Relaxed surfaces of In3Se3Sb (P3m1)

Miller indices refer to the conventional cell with roughly a = 4.0 Å, c = 30.1 Å. A slab's termination, or an adsorbate's site, needn't be the most stable one. Unless it was free, the lattice is the bulk crystal's, which may come from another functional.

A (0001) slab (6 In, 2 Sb and 6 Se atoms), relaxed in r2SCAN+rVV10 with the first 9 atoms held:
14
Lattice="4.0417 0 0 -2.0208 3.5002 0 0 0 41.2437" pbc="T T F"
Se 0 0 11.949
In 2.021 1.167 13.209
In 2.021 1.167 15.998
Se 0 0 17.251
Se 0 2.333 20.339
In 0 0 21.593
In 0 0 24.381
Se 0 2.333 25.635
Se 0 0 28.77
Sb 2.021 1.167 7.119
Sb 0 2.333 8.748
In 0 2.333 30.025
In 0 2.333 32.813
Se 0 0 34.068

A (11-20) slab (36 In, 12 Sb and 36 Se atoms), relaxed in r2SCAN+rVV10 with the first 28 atoms held:
84
Lattice="7.0004 0 0 0 30.0559 0 0 0 24.4441" pbc="T T F"
In 0 1.376 11.212
Se 2.333 2.631 11.212
Se 0 5.766 11.212
In 2.333 7.019 11.212
In 2.333 9.809 11.212
Se 0 11.069 11.212
Sb 4.667 14.222 11.212
Sb 2.333 15.849 11.212
Se 0 19 11.212
In 4.667 20.26 11.212
In 4.667 23.05 11.212
Se 0 24.303 11.212
Se 2.333 27.39 11.212
In 0 28.645 11.212
In 3.5 1.376 13.232
Se 5.834 2.631 13.232
Se 3.5 5.766 13.232
In 5.834 7.019 13.232
In 5.834 9.809 13.232
Se 3.5 11.069 13.232
Sb 1.167 14.222 13.232
Sb 5.834 15.849 13.232
Se 3.5 19 13.232
In 1.167 20.26 13.232
In 1.167 23.05 13.232
Se 3.5 24.303 13.232
Se 5.834 27.39 13.232
In 3.5 28.645 13.232
Se 6.837 5.731 7.04
Se 0.085 24.34 7.031
Se 2.494 2.599 7.07
Se 6.946 11.097 7.128
Se 0.062 18.938 7.134
Se 2.483 27.409 7.083
Sb 3.087 16.373 7.24
Sb 4.024 13.707 7.256
In 0.372 1.387 7.596
In 1.975 6.913 7.558
In 1.99 9.714 7.571
In 4.984 20.271 7.566
In 5 23.063 7.555
In 0.366 28.633 7.599
Sb 1.584 14.493 8.739
Sb 5.486 15.602 8.779
In 3.519 1.383 9.139
In 5.852 6.973 9.11
In 5.908 9.769 9.129
In 1.075 20.31 9.123
In 1.122 23.114 9.089
In 3.518 28.637 9.14
Se 5.821 2.709 9.213
Se 3.532 5.676 9.229
Se 3.566 11.015 9.212
Se 3.403 19.034 9.243
Se 3.465 24.364 9.205
Se 5.818 27.309 9.217
Se 2.321 2.709 15.231
Se 0.032 5.676 15.215
Se 0.066 11.015 15.233
Se 6.903 19.034 15.201
Se 6.965 24.364 15.239
Se 2.318 27.309 15.227
In 0.019 1.383 15.305
In 2.352 6.973 15.335
In 2.408 9.769 15.315
In 4.575 20.31 15.321
In 0.018 28.637 15.304
In 4.622 23.114 15.355
Sb 5.085 14.493 15.705
Sb 1.986 15.602 15.666
In 3.872 1.387 16.849
In 3.866 28.633 16.845
In 5.475 6.913 16.886
In 5.491 9.714 16.873
In 1.484 20.271 16.878
In 1.5 23.063 16.889
Sb 0.524 13.707 17.188
Sb 6.588 16.373 17.204
Se 3.446 11.097 17.317
Se 3.562 18.938 17.311
Se 5.994 2.599 17.374
Se 3.337 5.731 17.404
Se 3.586 24.34 17.413
Se 5.983 27.409 17.361

A (0001) slab (6 In, 2 Sb and 6 Se atoms), relaxed in r2SCAN+rVV10 with the first 8 atoms held:
14
Lattice="4.0417 0 0 -2.0208 3.5002 0 0 0 41.3085" pbc="T T F"
Se 0 2.333 12.467
Se 0 0 15.602
In 0 2.333 16.855
In 0 2.333 19.645
Se 0 0 20.905
Sb 2.021 1.167 24.057
Sb 0 2.333 25.685
Se 0 0 28.836
Se 0 2.333 7.168
In 0 0 8.424
In 0 0 11.211
In 2.021 1.167 30.095
In 2.021 1.167 32.885
Se 0 0 34.141

A (10-16) slab (24 In, 8 Sb and 24 Se atoms), relaxed in r2SCAN+rVV10 with the first 23 atoms held:
56
Lattice="4.0417 0 0 0 36.6661 0 0 0 25.985" pbc="T T F"
Sb 0 14.328 11.032
Sb 2.021 12.326 11.057
In 0 19.281 11.646
In 0 3.081 11.713
In 2.021 29.495 11.667
Se 2.021 17.58 11.881
Se 0 27.798 11.904
Se 0 23.931 12.049
Se 2.021 34.145 12.069
Se 0 0.717 12.908
Se 2.021 7.069 13.077
In 0 21.567 13.244
In 0 5.368 13.311
In 2.021 31.78 13.263
Sb 0 10.321 13.926
Sb 2.021 12.324 13.902
In 2.021 17.276 14.515
In 0 27.49 14.536
In 2.021 1.076 14.583
Se 0 15.575 14.75
Se 2.021 25.794 14.774
Se 2.021 21.926 14.918
Se 0 32.14 14.938
In 0 7.931 7.062
Se 0 4.991 7.201
In 2.021 0.711 7.595
In 0 23.829 7.559
Sb 0 14.19 8.121
Sb 2.021 16.106 8.382
Se 0 35.657 8.459
Se 2.021 25.498 8.58
In 2.021 5.031 8.853
Se 0 19.507 8.931
Se 2.021 29.736 8.957
In 2.021 21.201 9.123
In 0 31.396 9.38
Se 0 8.87 9.842
Se 2.021 2.631 10.068
In 2.021 7.304 10.425
In 2.021 23.707 10.419
In 0 34.041 10.381
Se 0 5.123 15.996
In 2.021 3.432 16.073
In 2.021 19.512 16.094
In 0 29.723 16.111
Sb 2.021 8.662 16.492
Se 2.021 35.855 16.453
Sb 0 10.578 16.839
In 0 16.373 17.404
In 2.021 26.595 17.418
In 0 0.684 17.601
Se 0 19.132 17.716
Se 2.021 29.372 17.735
Se 2.021 2.286 18.527
Se 2.021 15.408 18.553
Se 0 25.686 18.605

A (10-16) slab (24 In, 8 Sb and 24 Se atoms), relaxed in r2SCAN+rVV10 with the first 23 atoms held:
56
Lattice="4.0417 0 0 0 36.6661 0 0 0 25.985" pbc="T T F"
Sb 0 14.328 11.032
Sb 2.021 12.326 11.057
In 0 19.281 11.646
In 0 3.081 11.713
In 2.021 29.495 11.667
Se 2.021 17.58 11.881
Se 0 27.798 11.904
Se 0 23.931 12.049
Se 2.021 34.145 12.069
Se 0 0.717 12.908
Se 2.021 7.069 13.077
In 0 21.567 13.244
In 0 5.368 13.311
In 2.021 31.78 13.263
Sb 0 10.321 13.926
Sb 2.021 12.324 13.902
In 2.021 17.276 14.515
In 0 27.49 14.536
In 2.021 1.076 14.583
Se 0 15.575 14.75
Se 2.021 25.794 14.774
Se 2.021 21.926 14.918
Se 0 32.14 14.938
In 0 7.938 7.07
Se 0 5.001 7.203
In 2.021 0.71 7.589
In 0 23.777 7.564
Sb 0 14.205 8.123
Sb 2.021 16.12 8.391
Se 0 35.662 8.457
Se 2.021 25.457 8.564
In 2.021 5.036 8.856
Se 0 19.491 8.936
Se 2.021 29.742 8.957
In 2.021 21.193 9.089
In 0 31.399 9.388
Se 0 8.877 9.85
Se 2.021 2.635 10.065
In 2.021 7.309 10.428
In 2.021 23.678 10.42
In 0 34.047 10.381
Se 0 5.13 15.995
In 2.021 3.432 16.08
In 2.021 19.514 16.092
In 0 29.722 16.112
Se 2.021 35.846 16.443
Sb 2.021 8.674 16.477
Sb 0 10.588 16.839
In 0 16.373 17.404
In 2.021 26.594 17.419
In 0 0.739 17.528
Se 0 19.129 17.715
Se 2.021 29.371 17.736
Se 2.021 2.305 18.542
Se 2.021 15.401 18.549
Se 0 25.684 18.605

A (01-15) slab (48 In, 16 Sb and 48 Se atoms), relaxed in r2SCAN+rVV10 with the first 38 atoms held:
112
Lattice="8.0833 0 0 -2.0208 34.7798 0 0 0 26.4603" pbc="T T F"
In 0 4.892 11.203
In 4.042 4.892 11.203
Se 0 9.566 11.182
Se 4.042 9.566 11.182
In 2.021 30.038 11.412
In 6.062 30.038 11.412
Sb 0 13.464 11.612
Sb 4.042 13.464 11.612
In 2.021 20.444 11.598
In 6.062 20.444 11.598
In 2.021 9.064 12.824
In 6.062 9.064 12.824
Sb 0 16.045 12.81
Sb 4.042 16.045 12.81
In 0 34.208 13.035
In 4.042 34.208 13.035
Se 0 29.541 13.052
Se 4.042 29.541 13.052
Se 0 19.942 13.241
Se 4.042 19.942 13.241
In 0 24.616 13.22
In 4.042 24.616 13.22
Se 0 1.099 13.412
Se 4.042 1.099 13.412
Se 2.021 26.286 13.597
Se 6.062 26.286 13.597
Se 0 4.983 13.85
Se 4.042 4.983 13.85
In 2.021 6.653 14.228
In 6.062 6.653 14.228
Se 2.021 11.327 14.207
Se 6.062 11.327 14.207
In 0 31.799 14.437
In 4.042 31.799 14.437
Sb 2.021 15.225 14.637
Sb 6.062 15.225 14.637
In 0 22.205 14.623
In 4.042 22.205 14.623
Se 0.001 1.71 7.42
Se 4.042 1.708 7.419
Se 2.084 31.565 7.492
Se 5.998 31.563 7.489
Se 2.226 22.493 7.601
Se 5.861 22.475 7.609
In 4.052 19.891 7.77
In 0.009 21.263 7.766
Se 2.03 7.782 8.174
Se 6.055 7.776 8.173
Sb 2.705 11.689 8.276
Sb 5.405 11.699 8.282
In 4.042 29.886 8.358
In -0.001 29.979 8.5
In 2.022 1.982 8.885
In 6.062 1.979 8.886
In 0 18.851 9.161
Se 2.078 28.305 9.387
Se 6.006 28.305 9.388
In 0.001 7.267 9.639
In 4.042 7.254 9.646
Sb 2.073 14.1 9.721
Sb 6.011 14.117 9.726
In 2.026 32.473 10.017
In 6.058 32.471 10.015
Se 5.83 18.252 10.141
Se 2.225 18.225 10.182
In 2.053 22.863 10.197
In 6.038 22.866 10.205
Se -0.001 34.163 10.301
Se 4.043 34.173 10.31
Se 0.004 24.518 10.582
Se 4.043 24.554 10.572
Se 2.021 3.152 11.174
Se 6.063 3.153 11.173
Sb 6.21 17.944 15.549
Sb 2.162 18.006 15.702
In -0.001 10.99 15.829
In 4.041 11.025 15.822
Se 2.023 31.234 16.027
Se 6.059 31.187 16.015
In 0.056 1.115 16.051
In 4.048 1.145 16.097
Se 2.034 21.575 16.205
Se 5.952 21.644 16.285
In 1.848 26.343 16.292
In 6.147 26.429 16.291
Se 6.089 2.618 16.816
Se 2.025 2.66 16.768
In 0.008 8.342 16.801
Se -0.011 27.995 16.849
In 4.048 8.425 16.936
Se 2.046 6.684 16.957
Se 6.049 6.685 16.957
Se 3.983 27.701 16.981
In 2.021 33.521 17.438
In 6.108 33.452 17.399
Sb 4.303 17.61 17.595
Sb 0.078 17.731 17.589
In 1.909 23.838 17.626
Se 4.036 12.735 17.74
In 6.044 24 17.707
Se -0.007 12.633 17.804
Sb 4.868 20.295 18.432
In 2.077 10.958 18.709
In 5.993 10.962 18.711
Se 0.001 33.378 19.087
Se 4.059 33.418 19.077
In 7.026 1.316 19.188
Se -0.103 22.805 19.156
Sb -0.472 20.079 19.269
Se 3.958 23.86 19.291
In 2.215 1.528 19.528
In 3.509 26.798 19.68
